Relaxed structures: Fm-3m Pt(110) on Fm-3m LaMg3(110)

11 cells of Pt(110) on 3 of LaMg3(110), with [3-32] along [1-1-2]; the film is strained by −0.9% and −0.9% in the plane and +1.6% along its normal. The learned potential PET-MAD placed the film on the substrate, for up to three pairs of terminations. DFT then relaxed up to 6 Å on each side of the interface, with the rest of the substrate held and the rest of the film rigid, and the same atoms of each slab alone.

The interface (La15Mg45Pt99), relaxed in r2SCAN+rVV10:
159
Lattice="5.2818 7.4696 0 -10.5636 7.4696 0 0 0 38.4" pbc="T T F"
Mg -2.649 1.953 7.297
Mg -2.648 5.513 7.294
Mg 2.633 5.513 7.294
Mg -7.931 9.422 7.297
Mg -2.65 9.422 7.297
Mg -2.648 12.982 7.294
La -5.291 7.466 7.45
La -0.009 7.466 7.45
La 5.273 7.466 7.45
Mg -0.005 3.732 7.632
Mg -5.287 11.202 7.632
Mg -0.006 11.202 7.632
La -2.643 3.737 9.98
La 2.639 3.737 9.98
Mg -7.925 7.466 9.994
Mg -2.643 7.466 9.994
Mg 2.639 7.466 9.994
La -2.643 11.207 9.98
Mg -0.001 1.846 10.067
Mg -5.283 5.623 10.068
Mg -0.001 5.622 10.068
Mg -5.283 9.316 10.067
Mg -0.001 9.316 10.067
Mg -5.283 13.092 10.068
La 0 0 12.642
Mg -2.641 1.867 12.642
Mg -5.282 3.735 12.642
Mg 0 3.735 12.642
Mg -7.923 5.602 12.642
Mg -2.641 5.602 12.642
Mg 2.641 5.602 12.642
La -5.282 7.47 12.642
La 0 7.47 12.642
Mg -7.923 9.337 12.642
Mg -2.641 9.337 12.642
Mg -5.282 11.204 12.642
Mg -7.925 7.47 15.144
Mg -5.318 9.289 15.111
Mg -5.251 13.119 15.114
La 2.648 3.752 15.227
La -2.657 11.186 15.229
Mg -0.024 5.593 15.294
Mg -2.62 7.462 15.316
Mg 2.604 7.472 15.314
Mg 0.004 9.336 15.293
Mg -0.007 1.726 15.511
Mg -5.286 5.739 15.51
La -2.653 3.723 15.689
Mg -5.286 11.197 17.413
Mg -7.811 5.844 17.741
Mg -8.082 9.088 17.738
La -0.016 7.466 18.129
La -4.935 8.258 18.171
La -5.684 14.127 18.174
Mg -0.338 2.944 18.62
Mg -4.989 4.511 18.615
Mg -2.553 5.924 18.638
Mg 2.514 9.005 18.644
Mg 2.155 4.455 18.698
Mg -2.205 10.47 18.7
Pt -6.449 10.377 19.606
Pt -4.158 12.021 19.617
Pt -2.664 3.73 19.903
Pt -0.23 5.2 19.941
Pt 0.186 9.726 19.938
Pt 2.159 6.634 20.016
Pt -2.204 8.29 20.017
Pt -6.949 5.67 20.076
Pt -8.939 9.254 20.075
Pt -0.803 0.585 20.261
Pt -4.522 6.868 20.259
Pt -4.39 9.516 21.244
Pt -6.219 12.878 21.248
Pt -9.14 6.79 21.32
Pt -6.749 8.136 21.316
Pt 1.955 4.13 21.377
Pt -2 10.792 21.379
Pt -0.493 2.869 21.508
Pt -4.834 4.586 21.509
Pt -2.356 6.013 21.528
Pt -0.023 7.463 21.493
Pt 2.31 8.911 21.527
Pt -6.497 10.518 22.708
Pt -4.113 11.874 22.709
Pt -2.664 3.727 22.919
Pt -0.215 5.114 22.914
Pt -6.998 5.764 22.856
Pt 2.193 6.428 22.851
Pt -4.611 7.139 22.93
Pt 4.563 7.785 22.931
Pt -2.241 8.495 22.851
Pt -8.894 9.159 22.856
Pt 0.168 9.809 22.913
Pt -9.135 6.754 24.236
Pt -6.759 8.169 24.236
Pt -4.38 9.544 24.215
Pt -6.232 12.847 24.215
Pt -0.483 2.717 24.291
Pt 1.943 4.054 24.252
Pt -4.846 4.736 24.291
Pt -2.431 6.116 24.295
Pt -0.024 7.461 24.291
Pt 2.382 8.807 24.295
Pt -1.991 10.868 24.252
Pt -2.665 3.727 25.687
Pt -0.264 5.085 25.687
Pt -6.987 5.764 25.687
Pt 2.136 6.443 25.687
Pt -4.586 7.122 25.687
Pt 4.537 7.801 25.687
Pt -2.185 8.48 25.687
Pt -8.907 9.159 25.687
Pt 0.216 9.838 25.687
Pt -6.506 10.517 25.687
Pt -4.106 11.875 25.687
Pt -0.504 2.709 27.072
Pt 1.897 4.067 27.072
Pt -4.825 4.746 27.072
Pt -2.425 6.104 27.072
Pt -9.147 6.783 27.072
Pt -0.024 7.462 27.072
Pt -6.746 8.141 27.072
Pt 2.377 8.82 27.072
Pt -4.345 9.499 27.072
Pt -1.944 10.857 27.072
Pt -6.266 12.894 27.072
Pt -2.663 3.728 28.483
Pt -0.262 5.086 28.483
Pt -6.985 5.765 28.483
Pt 2.138 6.444 28.483
Pt -4.584 7.123 28.483
Pt 4.539 7.802 28.483
Pt -2.183 8.481 28.483
Pt -8.905 9.16 28.483
Pt 0.218 9.839 28.483
Pt -6.505 10.518 28.483
Pt -4.104 11.876 28.483
Pt -0.501 2.706 29.984
Pt 1.9 4.065 29.984
Pt -4.822 4.744 29.984
Pt -2.422 6.102 29.984
Pt -9.144 6.781 29.984
Pt -0.021 7.46 29.984
Pt -6.743 8.139 29.984
Pt 2.38 8.818 29.984
Pt -4.342 9.497 29.984
Pt -1.942 10.855 29.984
Pt -6.263 12.892 29.984
Pt -2.661 3.725 31.198
Pt -0.26 5.083 31.198
Pt -6.982 5.762 31.198
Pt 2.141 6.441 31.198
Pt -4.582 7.12 31.198
Pt 4.541 7.799 31.198
Pt -2.181 8.478 31.198
Pt -8.903 9.157 31.198
Pt 0.22 9.836 31.198
Pt -6.502 10.515 31.198
Pt -4.102 11.874 31.198

The strained slab of Fm-3m Pt(110) alone (Pt99), relaxed in r2SCAN+rVV10:
99
Lattice="5.2818 7.4696 0 -10.5636 7.4696 0 0 0 25.6" pbc="T T F"
Pt -2.667 3.721 7.323
Pt -0.266 5.08 7.323
Pt -6.988 5.758 7.323
Pt 2.135 6.438 7.323
Pt -4.587 7.117 7.323
Pt 4.536 7.796 7.323
Pt -2.187 8.475 7.323
Pt -8.909 9.154 7.323
Pt 0.214 9.833 7.323
Pt -6.508 10.512 7.323
Pt -4.107 11.87 7.323
Pt -0.506 2.703 8.522
Pt 1.894 4.061 8.522
Pt -4.828 4.74 8.522
Pt -2.427 6.098 8.522
Pt -9.149 6.777 8.522
Pt -0.026 7.456 8.522
Pt -6.748 8.135 8.522
Pt 2.375 8.814 8.522
Pt -4.348 9.493 8.522
Pt -1.947 10.851 8.522
Pt -6.268 12.889 8.522
Pt -2.668 3.721 10.03
Pt -0.267 5.079 10.03
Pt -6.989 5.758 10.03
Pt 2.134 6.438 10.03
Pt -4.589 7.117 10.03
Pt 4.534 7.796 10.03
Pt -2.188 8.475 10.03
Pt -8.91 9.154 10.03
Pt 0.213 9.833 10.03
Pt -6.509 10.512 10.03
Pt -4.109 11.87 10.03
Pt -0.508 2.703 11.392
Pt 1.893 4.061 11.392
Pt -4.829 4.74 11.392
Pt -2.428 6.098 11.392
Pt -9.15 6.777 11.392
Pt -0.027 7.456 11.392
Pt -6.75 8.135 11.392
Pt 2.373 8.814 11.392
Pt -4.349 9.493 11.392
Pt -1.948 10.851 11.392
Pt -6.269 12.889 11.392
Pt -2.668 3.722 12.808
Pt -0.268 5.08 12.808
Pt -6.99 5.759 12.808
Pt 2.133 6.438 12.808
Pt -4.589 7.117 12.808
Pt 4.534 7.796 12.808
Pt -2.188 8.475 12.808
Pt -8.91 9.154 12.808
Pt 0.213 9.833 12.808
Pt -6.51 10.512 12.808
Pt -4.109 11.87 12.808
Pt -0.507 2.704 14.193
Pt 1.894 4.062 14.193
Pt -4.829 4.741 14.193
Pt -2.428 6.099 14.193
Pt -9.15 6.778 14.193
Pt -0.027 7.457 14.193
Pt -6.749 8.136 14.193
Pt 2.374 8.815 14.193
Pt -4.348 9.494 14.193
Pt -1.948 10.852 14.193
Pt -6.269 12.889 14.193
Pt -2.666 3.723 15.604
Pt -0.266 5.081 15.604
Pt -6.988 5.76 15.604
Pt 2.135 6.439 15.604
Pt -4.587 7.118 15.604
Pt 4.536 7.797 15.604
Pt -2.186 8.476 15.604
Pt -8.909 9.155 15.604
Pt 0.214 9.834 15.604
Pt -6.508 10.513 15.604
Pt -4.107 11.871 15.604
Pt -0.504 2.701 17.105
Pt 1.897 4.06 17.105
Pt -4.826 4.739 17.105
Pt -2.425 6.097 17.105
Pt -9.147 6.776 17.105
Pt -0.024 7.455 17.105
Pt -6.746 8.134 17.105
Pt 2.377 8.813 17.105
Pt -4.346 9.492 17.105
Pt -1.945 10.85 17.105
Pt -6.266 12.887 17.105
Pt -2.664 3.72 18.319
Pt -0.263 5.078 18.319
Pt -6.986 5.757 18.319
Pt 2.137 6.436 18.319
Pt -4.585 7.115 18.319
Pt 4.538 7.794 18.319
Pt -2.184 8.473 18.319
Pt -8.906 9.152 18.319
Pt 0.217 9.832 18.319
Pt -6.505 10.511 18.319
Pt -4.105 11.869 18.319
